Relaxed structures from a DFT study of interstitial F at the Σ5 (210)[001] symmetric tilt grain boundary in CsCl-type RuAl

They can include metastable forms and reference structures, such as a clean host or a free molecule. Learned potentials proposed many of the starting structures, and made any amorphous part.

A periodic cell (Al102FRu102), relaxed in r2SCAN with the first 36 atoms held:
205
Lattice="8.9491 0 0 0 13.3405 0 0 0 23.1187" pbc="T T T"
Al 1.492 8.792 0.239
Al 4.475 8.792 0.239
Al 7.458 8.792 0.239
Ru 0 10.866 0.193
Ru 2.983 10.866 0.193
Ru 5.966 10.866 0.193
Al 1.492 2.019 0.323
Al 4.475 2.019 0.323
Al 7.458 2.019 0.323
Ru 0 4.009 0.529
Ru 2.983 4.009 0.529
Ru 5.966 4.009 0.529
Al 1.492 5.805 1.626
Al 4.475 5.805 1.626
Al 7.458 5.805 1.626
Al 1.492 12.457 1.63
Al 4.475 12.457 1.63
Al 7.458 12.457 1.63
Ru 0 7.885 1.984
Ru 2.983 7.885 1.984
Ru 5.966 7.885 1.984
Al 1.492 3.628 21.249
Al 4.475 3.628 21.249
Al 7.458 3.628 21.249
Ru 0 8.159 21.508
Ru 2.983 8.159 21.508
Ru 5.966 8.159 21.508
Ru 0 1.497 21.608
Ru 2.983 1.497 21.608
Ru 5.966 1.497 21.608
Al 1.492 12.789 22.153
Al 4.475 12.789 22.153
Al 7.458 12.789 22.153
Ru 1.492 6.187 22.344
Ru 4.475 6.187 22.344
Ru 7.458 6.187 22.344
Ru 0 1.165 2.048
Ru 2.983 1.165 2.047
Ru 5.966 1.165 2.047
Al 1.492 3.216 2.709
Al 4.475 3.216 2.71
Al 7.458 3.216 2.709
Al 1.49 9.857 2.737
Al 4.475 9.854 2.741
Al 7.46 9.857 2.737
Ru 0 5.163 3.461
Ru 2.983 5.163 3.461
Ru 5.967 5.163 3.461
Ru 0.001 11.793 3.452
Ru 2.983 11.793 3.45
Ru 5.967 11.793 3.45
Al 1.492 0.488 4.087
Al 4.475 0.488 4.087
Al 7.458 0.488 4.087
Al 1.491 7.196 4.055
Al 4.475 7.196 4.058
Al 7.459 7.196 4.056
Ru 0 2.485 4.697
Ru 2.983 2.483 4.698
Ru 5.967 2.484 4.698
Ru 0.001 9.159 4.723
Ru 2.978 9.159 4.719
Ru 5.972 9.159 4.719
Al 1.488 4.452 5.443
Al 4.475 4.452 5.439
Al 7.462 4.452 5.443
Al 1.496 11.109 5.494
Al 4.475 11.109 5.485
Al 7.454 11.109 5.494
Ru 2.977 6.495 6.047
Ru 5.972 6.495 6.048
Ru 0 6.5 6.052
Ru 0.001 13.129 6.063
Ru 2.986 13.13 6.065
Ru 5.964 13.13 6.065
Al 1.486 1.806 6.691
Al 4.475 1.806 6.692
Al 7.463 1.806 6.692
Al 1.478 8.485 6.722
Al 4.475 8.479 6.68
Al 7.471 8.485 6.722
Ru 0 3.785 7.43
Ru 2.977 3.776 7.419
Ru 5.972 3.776 7.419
Ru 0 10.423 7.488
Ru 3.001 10.399 7.504
Ru 5.949 10.399 7.504
Al 4.475 5.785 7.936
Al 1.48 5.814 7.97
Al 7.47 5.815 7.97
Al 1.502 12.465 8.021
Al 4.475 12.47 8.033
Al 7.449 12.465 8.021
Ru 0.001 1.136 8.716
Ru 2.977 1.145 8.714
Ru 5.973 1.145 8.713
Ru 3.015 7.748 8.787
Ru 5.934 7.748 8.789
Ru 0 7.777 8.878
Al 4.475 3.029 9.438
Al 1.467 3.056 9.449
Al 7.483 3.056 9.449
Al 1.542 9.747 9.515
Al 7.408 9.748 9.514
Al 4.475 9.711 9.646
Ru 3.005 5.09 9.912
Ru 5.945 5.089 9.912
Ru 0.001 5.179 9.96
Ru 0.001 11.831 10.024
Ru 2.984 11.833 10.051
Ru 5.966 11.834 10.051
Al 1.491 0.525 10.594
Al 4.475 0.527 10.586
Al 7.46 0.525 10.594
Ru 1.658 7.078 10.786
Ru 4.474 7.081 10.771
Ru 7.291 7.077 10.787
Ru 8.948 9.03 11.393
Ru 0 2.446 11.717
Ru 2.983 2.452 11.727
Ru 5.965 2.452 11.727
Al 1.494 4.521 11.79
Al 4.475 4.508 11.791
Al 7.456 4.521 11.789
Al 1.445 11.27 11.854
Al 4.475 11.302 11.875
Al 7.503 11.271 11.854
Ru 2.963 9.325 12.052
Ru 5.987 9.325 12.054
Al 1.489 0.912 13.187
Al 4.474 0.885 13.181
Al 7.459 0.912 13.186
Al 1.512 7.503 13.186
Al 4.475 7.546 13.169
Al 7.437 7.503 13.187
Ru 0 5.467 13.533
Ru 2.986 5.451 13.527
Ru 5.964 5.451 13.526
F 0 9.717 13.514
Ru 2.961 12.176 13.575
Ru 5.988 12.176 13.576
Ru 0 12.266 13.659
Al 1.494 3.492 14.309
Al 4.475 3.484 14.304
Al 7.456 3.491 14.309
Al 4.475 10.133 14.281
Al 1.653 10.189 14.41
Al 7.295 10.189 14.409
Ru 2.984 1.549 15.018
Ru 5.964 1.549 15.018
Ru 0 1.563 15.034
Ru 2.977 8.169 15.021
Ru 5.972 8.168 15.021
Ru 0 8.118 15.152
Al 1.508 6.114 15.62
Al 4.475 6.132 15.613
Al 7.442 6.114 15.62
Al 4.475 12.865 15.633
Al 1.517 12.861 15.676
Al 7.431 12.861 15.676
Ru 0.001 4.164 16.29
Ru 2.988 4.167 16.288
Ru 5.962 4.167 16.288
Ru 0 10.868 16.294
Ru 3.023 10.88 16.321
Ru 5.926 10.88 16.322
Al 1.53 8.905 17.04
Al 4.475 8.869 17.017
Al 7.42 8.905 17.04
Al 1.495 2.229 17.088
Al 4.475 2.23 17.086
Al 7.454 2.229 17.087
Ru 0 0.211 17.645
Ru 2.989 0.214 17.647
Ru 5.96 0.214 17.647
Ru 0 6.835 17.601
Ru 2.986 6.833 17.616
Ru 5.963 6.833 17.616
Al 1.489 4.849 18.265
Al 4.475 4.848 18.267
Al 7.461 4.849 18.265
Al 1.494 11.53 18.282
Al 4.475 11.54 18.314
Al 7.455 11.53 18.282
Ru 0 9.543 19.002
Ru 2.99 9.545 19.016
Ru 5.96 9.545 19.016
Ru 0 2.944 19.113
Ru 2.984 2.945 19.118
Ru 5.966 2.946 19.117
Al 1.49 7.515 19.526
Al 4.475 7.514 19.53
Al 7.459 7.515 19.526
Al 1.492 0.862 19.599
Al 4.475 0.864 19.605
Al 7.457 0.862 19.599
Ru 0.001 12.176 20.292
Ru 2.981 12.177 20.3
Ru 5.969 12.177 20.299
Ru 0 5.553 20.363
Ru 2.983 5.552 20.365
Ru 5.966 5.552 20.365
Al 1.49 10.257 21.025
Al 4.475 10.261 21.036
Al 7.46 10.257 21.025

A periodic cell (Al102FRu102), relaxed in r2SCAN with the first 36 atoms held:
205
Lattice="8.9491 0 0 0 13.3405 0 0 0 23.1187" pbc="T T T"
Al 1.492 8.792 0.239
Al 4.475 8.792 0.239
Al 7.458 8.792 0.239
Ru 0 10.866 0.193
Ru 2.983 10.866 0.193
Ru 5.966 10.866 0.193
Al 1.492 2.019 0.323
Al 4.475 2.019 0.323
Al 7.458 2.019 0.323
Ru 0 4.009 0.529
Ru 2.983 4.009 0.529
Ru 5.966 4.009 0.529
Al 1.492 5.805 1.626
Al 4.475 5.805 1.626
Al 7.458 5.805 1.626
Al 1.492 12.457 1.63
Al 4.475 12.457 1.63
Al 7.458 12.457 1.63
Ru 0 7.885 1.984
Ru 2.983 7.885 1.984
Ru 5.966 7.885 1.984
Al 1.492 3.628 21.249
Al 4.475 3.628 21.249
Al 7.458 3.628 21.249
Ru 0 8.159 21.508
Ru 2.983 8.159 21.508
Ru 5.966 8.159 21.508
Ru 0 1.497 21.608
Ru 2.983 1.497 21.608
Ru 5.966 1.497 21.608
Al 1.492 12.789 22.153
Al 4.475 12.789 22.153
Al 7.458 12.789 22.153
Ru 1.492 6.187 22.344
Ru 4.475 6.187 22.344
Ru 7.458 6.187 22.344
Ru 0 1.166 2.047
Ru 2.983 1.166 2.046
Ru 5.967 1.166 2.046
Al 1.49 3.22 2.708
Al 4.475 3.221 2.704
Al 7.46 3.22 2.708
Al 1.491 9.862 2.731
Al 4.475 9.862 2.73
Al 7.459 9.862 2.732
Ru 0 5.166 3.464
Ru 2.983 5.165 3.463
Ru 5.967 5.165 3.463
Ru 0 11.797 3.46
Ru 2.983 11.796 3.456
Ru 5.967 11.796 3.456
Al 1.493 0.494 4.086
Al 4.475 0.495 4.079
Al 7.456 0.493 4.086
Al 1.492 7.2 4.053
Al 4.475 7.199 4.053
Al 7.458 7.2 4.053
Ru 0 2.489 4.696
Ru 2.985 2.493 4.691
Ru 5.965 2.493 4.691
Ru 0.001 9.168 4.715
Ru 2.984 9.168 4.713
Ru 5.966 9.167 4.714
Al 1.49 4.455 5.448
Al 4.475 4.457 5.449
Al 7.46 4.455 5.448
Al 1.492 11.103 5.511
Al 4.475 11.105 5.507
Al 7.458 11.103 5.511
Ru 0 6.503 6.045
Ru 2.981 6.501 6.043
Ru 5.968 6.502 6.043
Ru 0.001 13.124 6.059
Ru 2.993 13.132 6.058
Ru 5.958 13.132 6.059
Al 1.501 1.818 6.671
Al 4.475 1.828 6.67
Al 7.449 1.818 6.671
Al 1.496 8.492 6.689
Al 4.474 8.487 6.688
Al 7.454 8.491 6.689
Ru 0 3.776 7.442
Ru 2.977 3.794 7.439
Ru 5.971 3.794 7.438
Ru 0 10.385 7.542
Ru 2.992 10.395 7.535
Ru 5.958 10.394 7.535
Al 4.475 5.814 7.95
Al 1.487 5.815 7.957
Al 7.462 5.815 7.957
Al 1.531 12.482 8.002
Al 4.475 12.476 8.039
Al 7.419 12.482 8.002
Ru 0.001 1.139 8.67
Ru 2.998 1.188 8.691
Ru 5.953 1.188 8.691
Ru 0 7.787 8.784
Ru 2.99 7.778 8.79
Ru 5.959 7.778 8.79
Al 1.465 3.089 9.488
Al 4.476 3.101 9.465
Al 7.485 3.089 9.488
Al 1.516 9.693 9.657
Al 4.475 9.712 9.674
Al 7.434 9.693 9.657
Ru 0.001 5.202 9.944
Ru 2.988 5.189 9.935
Ru 5.963 5.189 9.936
Ru 0.001 11.767 9.923
Ru 2.97 11.838 10.06
Ru 5.98 11.837 10.06
Al 1.588 0.562 10.53
Al 7.362 0.561 10.53
Al 4.475 0.55 10.582
Ru 1.488 7.179 10.777
Ru 4.473 7.161 10.78
Ru 7.46 7.178 10.777
F 0.003 0.215 11.659
Ru 2.961 2.482 11.74
Ru 5.987 2.481 11.74
Al 1.522 4.649 11.808
Al 4.475 4.571 11.806
Al 7.428 4.649 11.808
Al 1.459 11.265 11.879
Al 4.475 11.322 11.883
Al 7.49 11.265 11.879
Ru 0.001 2.754 12.074
Ru 0 9.292 12.095
Ru 2.985 9.326 12.099
Ru 5.965 9.327 12.099
Al 4.474 0.898 13.192
Al 1.503 7.53 13.199
Al 4.475 7.542 13.193
Al 7.446 7.531 13.2
Al 1.554 0.924 13.254
Al 7.395 0.925 13.254
Ru 0 5.49 13.57
Ru 2.998 5.474 13.579
Ru 5.952 5.473 13.579
Ru 2.965 12.18 13.591
Ru 5.984 12.181 13.591
Ru 0 12.13 13.714
Al 1.473 3.487 14.274
Al 4.475 3.495 14.312
Al 7.477 3.487 14.274
Al 1.507 10.111 14.291
Al 4.475 10.131 14.28
Al 7.442 10.111 14.291
Ru 0 1.534 15.041
Ru 0.001 8.179 15.034
Ru 2.988 8.176 15.038
Ru 5.962 8.176 15.038
Ru 3.006 1.556 15.066
Ru 5.942 1.556 15.066
Al 1.486 6.144 15.63
Al 4.475 6.143 15.645
Al 7.465 6.145 15.63
Al 4.475 12.836 15.65
Al 1.508 12.855 15.684
Al 7.44 12.855 15.684
Ru 0 4.167 16.295
Ru 2.973 4.17 16.287
Ru 5.977 4.171 16.286
Ru 0.001 10.849 16.273
Ru 2.987 10.854 16.274
Ru 5.963 10.853 16.274
Al 1.492 8.883 17.017
Al 4.475 8.883 17.02
Al 7.458 8.883 17.017
Al 1.487 2.229 17.099
Al 4.476 2.245 17.116
Al 7.462 2.229 17.099
Ru 0.001 6.833 17.621
Ru 2.982 6.835 17.622
Ru 5.969 6.835 17.622
Ru 0 0.204 17.654
Ru 2.988 0.208 17.651
Ru 5.961 0.207 17.651
Al 1.492 4.845 18.269
Al 4.475 4.845 18.262
Al 7.458 4.845 18.269
Al 1.491 11.519 18.266
Al 4.475 11.521 18.267
Al 7.458 11.52 18.266
Ru 0 9.543 19.004
Ru 2.983 9.544 19.003
Ru 5.968 9.544 19.003
Ru 0.001 2.944 19.122
Ru 2.982 2.945 19.123
Ru 5.968 2.945 19.124
Al 1.492 7.519 19.532
Al 4.475 7.519 19.531
Al 7.458 7.519 19.532
Al 1.493 0.858 19.605
Al 4.475 0.859 19.608
Al 7.457 0.858 19.604
Ru 0 12.171 20.29
Ru 2.983 12.172 20.289
Ru 5.967 12.172 20.289
Ru 0 5.554 20.365
Ru 2.984 5.553 20.366
Ru 5.966 5.553 20.366
Al 1.492 10.256 21.025
Al 4.475 10.256 21.024
Al 7.458 10.256 21.025

A slab (Al102FRu102, net moment 1.7 μB), relaxed in r2SCAN with the first 36 atoms held:
205
Lattice="8.9491 0 0 0 13.3405 0 0 0 34.93" pbc="T T F"
Al 1.495 3.651 14.6
Al 4.478 3.651 14.6
Al 7.461 3.651 14.6
Ru 0.003 8.196 14.879
Ru 2.986 8.196 14.879
Ru 5.969 8.196 14.879
Ru 0.003 1.522 14.97
Ru 2.986 1.522 14.97
Ru 5.969 1.522 14.97
Al 1.495 12.817 15.51
Al 4.478 12.817 15.51
Al 7.461 12.817 15.51
Ru 1.495 6.225 15.707
Ru 4.478 6.225 15.707
Ru 7.461 6.225 15.707
Ru 0.003 10.901 16.637
Ru 2.986 10.901 16.637
Ru 5.969 10.901 16.637
Al 1.495 8.833 16.731
Al 4.478 8.833 16.731
Al 7.461 8.833 16.731
Al 1.495 2.046 16.805
Al 4.478 2.046 16.805
Al 7.461 2.046 16.805
Ru 0.003 4.036 16.999
Ru 2.986 4.036 16.999
Ru 5.969 4.036 16.999
Al 1.495 5.83 18.106
Al 4.478 5.83 18.106
Al 7.461 5.83 18.106
Al 1.495 12.474 18.094
Al 4.478 12.474 18.094
Al 7.461 12.474 18.094
Ru 0.003 7.904 18.471
Ru 2.986 7.904 18.471
Ru 5.969 7.904 18.471
F 1.494 8.016 4.745
Al 1.495 7.445 6.321
Al 1.495 0.697 6.541
Al 4.483 0.694 6.538
Al 7.456 0.695 6.538
Al 4.486 7.336 6.52
Al 7.452 7.335 6.52
Ru 5.969 5.449 7.016
Ru 0.032 5.461 7.042
Ru 2.957 5.462 7.042
Ru 0.002 12.148 7.023
Ru 2.987 12.148 7.023
Ru 5.969 12.139 7.022
Al 4.469 3.531 7.731
Al 7.469 3.531 7.731
Al 1.495 10.201 7.711
Al 4.47 10.193 7.708
Al 7.469 10.193 7.708
Al 1.495 3.512 7.75
Ru 0 1.564 8.324
Ru 2.989 1.563 8.325
Ru 5.969 1.57 8.322
Ru 0.013 8.219 8.257
Ru 2.977 8.219 8.257
Ru 5.969 8.223 8.292
Al 1.495 6.201 8.997
Al 4.478 6.178 9.006
Al 7.461 6.178 9.006
Al 1.495 12.859 9.026
Al 4.48 12.858 9.025
Al 7.458 12.858 9.025
Ru 0.006 4.191 9.704
Ru 2.984 4.191 9.704
Ru 5.969 4.184 9.699
Ru 0.004 10.867 9.676
Ru 2.986 10.867 9.676
Ru 5.97 10.864 9.672
Al 1.495 8.877 10.321
Al 4.47 8.876 10.321
Al 7.468 8.876 10.322
Al 1.495 2.232 10.418
Al 4.477 2.234 10.419
Al 7.462 2.234 10.419
Ru 0.003 0.224 11
Ru 2.987 0.224 11
Ru 5.97 0.226 10.999
Ru 0.004 6.861 10.98
Ru 2.986 6.861 10.98
Ru 5.97 6.862 10.976
Al 4.48 4.877 11.648
Al 7.459 4.877 11.648
Al 1.495 11.548 11.642
Al 4.48 11.548 11.64
Al 7.46 11.548 11.64
Al 1.495 4.878 11.651
Ru 0.004 9.559 12.336
Ru 2.986 9.559 12.335
Ru 5.97 9.559 12.334
Ru 0.004 2.964 12.466
Ru 2.987 2.964 12.466
Ru 5.97 2.963 12.468
Al 1.495 7.556 12.894
Al 4.479 7.556 12.893
Al 7.46 7.556 12.893
Al 1.495 0.894 12.957
Al 4.478 0.893 12.957
Al 7.461 0.893 12.957
Ru 0.003 12.207 13.645
Ru 2.987 12.207 13.645
Ru 5.969 12.207 13.644
Ru 0.003 5.591 13.729
Ru 2.987 5.591 13.729
Ru 5.97 5.591 13.73
Al 1.495 10.282 14.361
Al 4.478 10.282 14.36
Al 7.46 10.282 14.36
Ru 0.003 1.187 18.533
Ru 2.986 1.187 18.533
Ru 5.969 1.187 18.533
Al 1.495 3.24 19.197
Al 4.478 3.24 19.197
Al 7.461 3.24 19.197
Al 1.495 9.863 19.255
Al 4.479 9.864 19.253
Al 7.46 9.863 19.253
Ru 0.004 5.191 19.944
Ru 2.986 5.191 19.944
Ru 5.97 5.19 19.943
Ru 0.004 11.814 19.919
Ru 2.986 11.814 19.918
Ru 5.97 11.814 19.918
Al 1.495 0.504 20.577
Al 4.478 0.503 20.577
Al 7.461 0.504 20.577
Al 1.495 7.21 20.563
Al 4.478 7.21 20.562
Al 7.461 7.21 20.562
Ru 0.003 2.505 21.189
Ru 2.986 2.505 21.188
Ru 5.97 2.506 21.188
Ru 0.002 9.169 21.229
Ru 2.989 9.169 21.229
Ru 5.97 9.168 21.23
Al 1.495 4.488 21.914
Al 4.479 4.487 21.914
Al 7.46 4.487 21.914
Al 1.495 11.144 21.946
Al 4.479 11.145 21.946
Al 7.461 11.144 21.946
Ru 0.002 6.517 22.576
Ru 2.988 6.516 22.575
Ru 5.97 6.516 22.573
Ru 0.004 13.147 22.566
Ru 2.986 13.147 22.566
Ru 5.97 13.147 22.566
Al 1.495 1.827 23.182
Al 4.48 1.826 23.181
Al 7.459 1.827 23.181
Al 1.496 8.498 23.219
Al 4.483 8.495 23.232
Al 7.456 8.495 23.232
Ru 0.001 3.82 23.885
Ru 2.989 3.82 23.885
Ru 5.969 3.822 23.887
Ru 0.004 10.452 23.942
Ru 2.987 10.453 23.941
Ru 5.97 10.454 23.944
Al 1.496 5.826 24.502
Al 4.482 5.831 24.51
Al 7.457 5.831 24.51
Al 1.495 12.466 24.57
Al 4.479 12.463 24.568
Al 7.461 12.463 24.568
Ru 0.001 1.121 25.169
Ru 2.991 1.12 25.17
Ru 5.97 1.118 25.172
Ru 0.015 7.796 25.362
Ru 2.977 7.797 25.362
Ru 5.97 7.791 25.382
Al 1.497 3.06 25.827
Al 4.488 3.072 25.835
Al 7.451 3.072 25.834
Al 1.497 9.877 25.921
Al 4.477 9.861 25.924
Al 7.463 9.861 25.924
Ru 0.009 5.102 26.471
Ru 2.983 5.103 26.472
Ru 5.97 5.136 26.498
Ru 0.001 11.91 26.661
Ru 2.992 11.91 26.662
Ru 5.971 11.903 26.663
Al 1.496 0.567 27.178
Al 4.482 0.569 27.184
Al 7.459 0.569 27.184
Ru 1.494 7.078 27.325
Ru 4.418 7.085 27.335
Ru 7.523 7.084 27.334
Ru 0.005 2.545 27.847
Ru 2.987 2.544 27.849
Ru 5.97 2.547 27.858
Ru 0.022 9.134 27.889
Ru 2.971 9.133 27.89
Ru 5.971 9.09 27.878
Al 1.496 4.474 28.375
Al 4.473 4.477 28.382
Al 7.468 4.477 28.38
Al 4.486 11.037 28.425
Al 7.456 11.037 28.425
Al 1.496 11.072 28.432

A slab (Al102FRu102, net moment 1.7 μB), relaxed in r2SCAN with the first 36 atoms held:
205
Lattice="8.9491 0 0 0 13.3405 0 0 0 34.93" pbc="T T F"
Al 1.495 3.651 14.6
Al 4.478 3.651 14.6
Al 7.461 3.651 14.6
Ru 0.003 8.196 14.879
Ru 2.986 8.196 14.879
Ru 5.969 8.196 14.879
Ru 0.003 1.522 14.97
Ru 2.986 1.522 14.97
Ru 5.969 1.522 14.97
Al 1.495 12.817 15.51
Al 4.478 12.817 15.51
Al 7.461 12.817 15.51
Ru 1.495 6.225 15.707
Ru 4.478 6.225 15.707
Ru 7.461 6.225 15.707
Ru 0.003 10.901 16.637
Ru 2.986 10.901 16.637
Ru 5.969 10.901 16.637
Al 1.495 8.833 16.731
Al 4.478 8.833 16.731
Al 7.461 8.833 16.731
Al 1.495 2.046 16.805
Al 4.478 2.046 16.805
Al 7.461 2.046 16.805
Ru 0.003 4.036 16.999
Ru 2.986 4.036 16.999
Ru 5.969 4.036 16.999
Al 1.495 5.83 18.106
Al 4.478 5.83 18.106
Al 7.461 5.83 18.106
Al 1.495 12.474 18.094
Al 4.478 12.474 18.094
Al 7.461 12.474 18.094
Ru 0.003 7.904 18.471
Ru 2.986 7.904 18.471
Ru 5.969 7.904 18.471
F 0.004 1.15 5.217
Al 1.373 0.739 6.477
Al 4.477 0.693 6.509
Al 7.582 0.739 6.477
Al 1.503 7.329 6.502
Al 4.477 7.318 6.492
Al 7.452 7.329 6.502
Ru 2.985 5.437 7.022
Ru 5.97 5.437 7.022
Ru 0.003 5.451 7.021
Ru 2.933 12.187 6.995
Ru 6.021 12.187 6.994
Ru 0.003 12.074 7.136
Al 1.48 3.527 7.748
Al 4.478 3.513 7.739
Al 7.476 3.527 7.748
Al 1.546 10.165 7.707
Al 4.478 10.239 7.684
Al 7.41 10.165 7.707
Ru 2.96 1.569 8.274
Ru 5.994 1.568 8.274
Ru 0.003 8.229 8.264
Ru 3.001 8.211 8.272
Ru 5.954 8.211 8.271
Ru 0.003 1.557 8.418
Al 1.493 6.175 9.003
Al 4.478 6.167 9.004
Al 7.463 6.175 9.003
Al 1.528 12.876 9.039
Al 4.478 12.872 8.995
Al 7.427 12.875 9.039
Ru 0.003 4.176 9.715
Ru 2.986 4.185 9.703
Ru 5.969 4.185 9.703
Ru 0.003 10.879 9.654
Ru 2.994 10.868 9.672
Ru 5.961 10.868 9.672
Al 1.495 8.88 10.317
Al 4.478 8.876 10.324
Al 7.46 8.881 10.317
Al 1.521 2.236 10.443
Al 4.478 2.224 10.385
Al 7.434 2.236 10.443
Ru 0.003 0.223 11.009
Ru 2.996 0.224 11
Ru 5.959 0.224 11
Ru 0.003 6.862 10.971
Ru 2.983 6.862 10.975
Ru 5.972 6.862 10.975
Al 4.478 4.88 11.648
Al 1.495 11.547 11.635
Al 4.478 11.545 11.641
Al 7.461 11.548 11.635
Al 1.497 4.876 11.654
Al 7.459 4.876 11.654
Ru 0.003 9.564 12.329
Ru 2.984 9.559 12.334
Ru 5.972 9.56 12.334
Ru 0.004 2.959 12.472
Ru 2.995 2.962 12.468
Ru 5.961 2.962 12.468
Al 1.493 7.556 12.891
Al 4.478 7.556 12.89
Al 7.462 7.556 12.891
Al 1.499 0.892 12.958
Al 4.478 0.891 12.96
Al 7.457 0.892 12.958
Ru 0.003 12.206 13.642
Ru 2.986 12.206 13.643
Ru 5.97 12.206 13.643
Ru 0.003 5.592 13.73
Ru 2.987 5.592 13.73
Ru 5.969 5.592 13.73
Al 1.495 10.281 14.36
Al 4.478 10.281 14.359
Al 7.46 10.281 14.36
Ru 0.003 1.187 18.533
Ru 2.986 1.187 18.533
Ru 5.969 1.187 18.533
Al 1.495 3.24 19.197
Al 4.478 3.24 19.197
Al 7.461 3.24 19.197
Al 1.495 9.863 19.255
Al 4.478 9.863 19.253
Al 7.461 9.864 19.253
Ru 0.004 5.19 19.944
Ru 2.987 5.19 19.944
Ru 5.97 5.19 19.943
Ru 0.004 11.814 19.919
Ru 2.987 11.814 19.919
Ru 5.97 11.814 19.918
Al 1.495 0.503 20.577
Al 4.478 0.504 20.577
Al 7.461 0.503 20.577
Al 1.495 7.21 20.563
Al 4.478 7.21 20.562
Al 7.461 7.21 20.562
Ru 0.003 2.505 21.188
Ru 2.986 2.505 21.188
Ru 5.97 2.506 21.188
Ru 0.002 9.168 21.229
Ru 2.989 9.168 21.229
Ru 5.97 9.168 21.23
Al 1.495 4.488 21.914
Al 4.479 4.487 21.914
Al 7.46 4.487 21.914
Al 1.495 11.144 21.946
Al 4.479 11.144 21.946
Al 7.461 11.144 21.946
Ru 0.002 6.516 22.575
Ru 2.988 6.516 22.575
Ru 5.97 6.516 22.573
Ru 0.004 13.147 22.566
Ru 2.986 13.147 22.566
Ru 5.969 13.147 22.566
Al 1.495 1.827 23.182
Al 4.48 1.827 23.181
Al 7.459 1.826 23.181
Al 1.495 8.498 23.219
Al 4.483 8.495 23.232
Al 7.457 8.495 23.232
Ru 0.001 3.82 23.885
Ru 2.988 3.82 23.885
Ru 5.97 3.822 23.887
Ru 0.004 10.452 23.942
Ru 2.987 10.452 23.942
Ru 5.97 10.453 23.944
Al 1.495 5.826 24.502
Al 4.482 5.831 24.51
Al 7.457 5.831 24.51
Al 1.495 12.466 24.57
Al 4.479 12.463 24.568
Al 7.461 12.463 24.568
Ru 0.001 1.12 25.17
Ru 2.99 1.12 25.169
Ru 5.97 1.118 25.172
Ru 0.014 7.796 25.362
Ru 2.977 7.796 25.362
Ru 5.97 7.791 25.382
Al 1.496 3.06 25.827
Al 4.489 3.072 25.834
Al 7.452 3.072 25.834
Al 1.496 9.877 25.921
Al 4.478 9.861 25.924
Al 7.463 9.861 25.924
Ru 0.009 5.103 26.471
Ru 2.982 5.103 26.471
Ru 5.97 5.136 26.498
Ru 0.001 11.91 26.662
Ru 2.992 11.91 26.662
Ru 5.971 11.903 26.663
Al 1.496 0.567 27.178
Al 4.482 0.569 27.184
Al 7.459 0.569 27.184
Ru 1.496 7.078 27.326
Ru 4.418 7.084 27.335
Ru 7.521 7.084 27.335
Ru 0.005 2.545 27.848
Ru 2.987 2.545 27.848
Ru 5.97 2.547 27.858
Ru 0.022 9.133 27.89
Ru 2.971 9.133 27.89
Ru 5.971 9.09 27.878
Al 1.496 4.474 28.375
Al 4.473 4.477 28.381
Al 7.468 4.477 28.381
Al 4.486 11.037 28.426
Al 7.456 11.036 28.425
Al 1.496 11.072 28.432
